Relaxed structures: P-1 Ca2V2O7(101) on Pca21 HfO2(100)

1 cell of Ca2V2O7(101) on 2 of HfO2(100), with [010] along [011]; the film is strained by +4.0% and −2.7% in the plane and +0.0% along its normal. The learned potential PET-MAD placed the film on the substrate, for up to three pairs of terminations. DFT then relaxed up to 6 Å on each side of the interface, with the rest of the substrate held and the rest of the film rigid, and the same atoms of each slab alone.

The interface (16 Ca, 28 Hf, 112 O and 16 V atoms), relaxed in r2SCAN+rVV10:
172
Lattice="5.0147 5.0371 0 -5.0147 5.0371 0 0 0 56" pbc="T T F"
O 0.014 3.817 6.765
O 0.014 8.854 6.765
O -2.552 6.164 6.95
O 2.463 6.164 6.95
Hf 1.203 2.534 7.699
Hf 1.203 7.571 7.699
Hf -1.223 4.989 7.881
Hf 3.792 4.989 7.881
O -2.295 3.434 8.567
O 2.72 3.434 8.567
O 0.083 1.286 8.816
O 0.083 6.323 8.816
O 0.109 3.794 9.355
O 0.11 8.831 9.355
O -2.277 5.881 9.693
O 2.738 5.881 9.693
Hf -1.196 2.518 10.289
Hf -1.197 7.554 10.289
Hf -3.836 5.009 10.615
Hf 1.179 5.009 10.615
O -2.835 3.27 11.186
O 2.18 3.27 11.186
O -0.183 1.26 11.607
O -0.183 6.297 11.607
O -0.191 3.772 11.913
O -0.191 8.809 11.913
O -2.869 5.731 12.401
O 2.146 5.731 12.401
Hf 1.165 2.522 12.919
Hf 1.165 7.559 12.919
Hf -1.165 5.04 13.26
Hf 3.85 5.04 13.26
O -2.146 3.213 13.779
O 2.869 3.213 13.779
O 0.203 1.261 14.316
O 0.203 6.298 14.316
O 0.203 3.779 14.475
O 0.203 8.816 14.475
O -2.146 5.731 15.012
O 2.869 5.731 15.012
Hf -1.165 2.521 15.531
Hf -1.165 7.559 15.531
Hf -3.849 5.04 15.872
Hf 1.165 5.04 15.872
O -2.869 3.213 16.39
O 2.146 3.213 16.39
O -0.203 1.261 16.927
O -0.203 6.298 16.927
O -0.203 3.779 17.086
O -0.203 8.816 17.086
O -2.869 5.731 17.624
O 2.146 5.731 17.624
Hf 1.165 2.522 18.142
Hf 1.165 7.559 18.142
Hf -1.165 5.04 18.483
Hf 3.85 5.04 18.483
O -2.146 3.213 19.001
O 2.869 3.213 19.001
O 0.195 1.258 19.506
O 0.203 6.292 19.505
O 0.209 8.815 19.72
O 0.179 3.787 19.788
O -2.16 5.753 20.229
O 2.851 5.759 20.245
Hf -1.195 2.509 20.786
Hf -1.139 7.539 20.759
Hf -3.828 5.021 21.074
Hf 1.175 5.063 21.145
O 2.2 3.251 21.638
O -2.821 3.282 21.678
O -0.149 1.251 22.074
O -0.157 6.308 22.069
O -0.192 8.805 22.368
O -0.125 3.804 22.531
O -2.809 5.804 22.863
O 2.21 5.829 22.916
Hf 1.259 2.501 23.354
Hf 1.146 7.511 23.538
Hf 3.903 5.006 23.651
Hf -1.302 4.935 23.778
O -2.224 3.264 24.344
O 2.597 3.51 24.381
O 0.093 1.363 24.655
O -0.04 6.223 24.654
O 0.184 9.025 25.002
O -2.444 5.576 25.872
V -4.128 5.431 26.128
Ca -1.176 7.604 26.136
O 0.457 1.634 27.094
O 2.647 3.904 27.483
O 0.282 6.514 27.635
O 0.574 9.277 27.612
O -2.251 2.722 28.253
Ca -1.151 4.843 28.326
V 1.08 7.785 28.421
V 2.212 3.453 29.009
Ca -0.637 1.338 29.116
O 0.533 3.569 29.186
O -2.34 6.804 29.309
O 3.003 4.608 30.066
O 0.672 7.669 30.063
O -1.3 4.939 30.585
O -4.287 5.724 30.801
O -1.654 2.249 31.112
V -2.672 6.026 31.149
Ca 1.456 5.784 31.4
Ca -0.416 8.914 31.706
V -1.297 3.638 31.948
O -2.34 7.429 31.982
O 0.311 3.899 32.28
O -2.636 4.75 32.532
O 0.447 7.107 33.02
O 3.053 5.026 33.118
O -1.629 2.798 33.772
O 0.418 0.981 34.035
Ca 1.639 3.196 33.987
V 3.773 6.186 34.199
V 0.037 6.722 34.631
Ca -2.841 4.676 34.844
O -1.622 6.891 34.798
O 0.425 5.074 35.059
O 0.76 7.882 35.712
O 3.363 5.799 35.809
O 1.433 3.123 36.3
O -1.516 3.972 36.551
O -3.88 5.48 36.849
V 0.093 4.232 36.884
Ca -0.789 9.028 37.12
Ca 2.322 7.125 37.447
V 1.44 1.849 37.69
O 0.398 5.639 37.724
O -1.966 7.146 38.021
O 0.102 2.96 38.273
O 3.185 5.318 38.761
O 0.777 8.274 38.859
O -3.906 6.045 39.514
Ca -0.637 6.443 39.728
O -1.858 4.228 39.776
V -3.518 4.397 39.94
V 2.775 4.933 40.373
O 1.115 5.101 40.54
Ca -0.103 2.886 40.585
O 3.162 3.285 40.8
O 3.498 6.093 41.453
O -3.929 4.01 41.551
O -0.844 6.371 42.041
O 1.222 2.182 42.293
O -1.142 3.691 42.59
V -2.184 7.48 42.626
Ca 1.948 7.238 42.862
Ca 0.045 0.298 43.189
V -0.793 5.091 43.418
O 3.169 3.836 43.46
O 0.831 5.358 43.733
O -2.148 6.197 44.006
O 0.888 8.609 44.461
O 3.539 6.497 44.588
O -1.08 4.279 45.248
O 0.983 2.456 45.548
Ca 2.098 4.663 45.54
V -0.697 2.607 45.648
V 0.459 8.288 46.058
Ca -2.29 6.13 46.303
O -1.198 8.353 46.263
O 0.836 6.593 46.467
O -3.733 4.373 47.046
O -1.189 2.245 47.194
O 1.456 4.459 47.906
V 0.555 5.813 48.119
O -1.131 5.43 48.281
Ca -2.343 3.459 48.577
O 1.201 6.883 49.24

The strained slab of P-1 Ca2V2O7(101) alone (16 Ca, 56 O and 16 V atoms), relaxed in r2SCAN+rVV10:
88
Lattice="5.0147 5.0371 0 -5.0147 5.0371 0 0 0 38.4" pbc="T T F"
O 0.319 9.269 7.264
Ca -1.142 7.63 7.856
O -2.35 5.667 8.212
V -4.04 5.298 8.383
O 0.084 1.62 8.593
O 2.758 3.803 9.283
O 0.235 6.766 9.429
O -4.297 4.528 10.042
O -2.275 2.746 10.216
Ca -1.176 4.977 10.182
V 1.081 7.86 10.433
V 2.249 3.467 10.832
O 0.566 3.626 10.929
Ca -0.558 1.418 10.959
O -2.383 6.835 11.24
O 3.021 4.617 11.898
O 0.661 7.533 12.03
O -1.328 4.92 12.472
O 0.708 0.716 12.753
O -1.631 2.248 13.021
V -2.682 6.027 13.066
Ca 1.507 5.758 13.33
Ca -0.408 8.916 13.613
V -1.29 3.64 13.855
O -2.332 7.431 13.889
O 0.319 3.901 14.186
O -2.628 4.752 14.438
O 0.455 7.109 14.926
O 3.061 5.029 15.025
O -1.622 2.8 15.679
O 0.426 0.983 15.941
Ca 1.647 3.198 15.893
V 3.781 6.188 16.105
V 0.044 6.724 16.538
O -1.615 6.893 16.705
Ca -2.834 4.678 16.75
O 0.432 5.076 16.965
O 0.767 7.884 17.618
O 3.37 5.801 17.716
O 1.44 3.125 18.206
O -1.508 3.974 18.458
V 0.101 4.234 18.791
O -3.872 5.482 18.755
Ca -0.782 9.03 19.027
Ca 2.329 7.127 19.354
V 1.448 1.851 19.596
O 0.406 5.642 19.63
O -1.958 7.148 19.927
O 0.109 2.962 20.18
O 3.193 5.32 20.668
O 0.784 8.276 20.766
O -3.898 6.047 21.42
Ca -0.63 6.446 21.635
O -1.851 4.23 21.683
V -3.511 4.399 21.847
V 2.782 4.935 22.279
O 1.123 5.104 22.446
Ca -0.096 2.889 22.492
O 3.17 3.287 22.707
O 3.505 6.095 23.36
O -3.921 4.012 23.457
O -0.836 6.373 23.948
O 1.23 2.184 24.199
O -1.134 3.693 24.496
V -2.176 7.482 24.532
Ca 1.956 7.24 24.768
Ca 0.053 0.3 25.095
V -0.786 5.093 25.324
O 3.176 3.838 25.367
O 0.838 5.36 25.64
O -2.14 6.199 25.913
O 0.896 8.611 26.368
O 3.546 6.499 26.494
O -1.073 4.281 27.154
Ca 2.105 4.665 27.447
O 0.991 2.458 27.454
V -0.69 2.609 27.555
V 0.467 8.29 27.964
Ca -2.282 6.132 28.21
O -1.191 8.355 28.169
O 0.843 6.595 28.374
O -3.725 4.375 28.953
O -1.181 2.248 29.101
O 1.464 4.462 29.812
V 0.563 5.816 30.026
O -1.124 5.433 30.187
Ca -2.335 3.462 30.483
O 1.208 6.885 31.146
